Relaxed point defects in GdPd2Ga (Pnma)

Each is one defect in a periodic cell, named by the atoms that it adds and removes. Nearby atoms may have rearranged, and its site needn't be the most stable one. Unless it was free, the lattice is the bulk crystal's, which may come from another functional.

One interstitial H atom (Ga4Gd4HPd8, net moment 29.2 μB), relaxed in r2SCAN with the lattice free:
17
Lattice="0.005 -0.0062 -5.6113 -0.0282 -7.0982 -5.6192 -7.5054 -0.0402 -5.605" pbc="T T T"
Pd -6.257 -6.773 -13.522
Ga -4.706 -5.325 -12.105
Pd -2.473 -6.77 -11.815
Pd -5.162 -3.224 -10.727
Gd -7.295 -5.429 -10.459
Gd -3.555 -5.391 -9.311
Ga -6.681 -1.761 -9.308
Pd -1.375 -3.237 -9.034
Pd -6.226 -3.962 -8.017
Gd -4.099 -1.933 -7.657
Ga -0.913 -5.309 -7.646
Gd -0.311 -1.826 -6.494
Pd -2.465 -3.972 -6.159
Pd -5.115 -0.425 -5.205
Ga -2.922 -1.82 -4.864
Pd -1.371 -0.413 -3.412
H -2.721 -0.101 -2.34
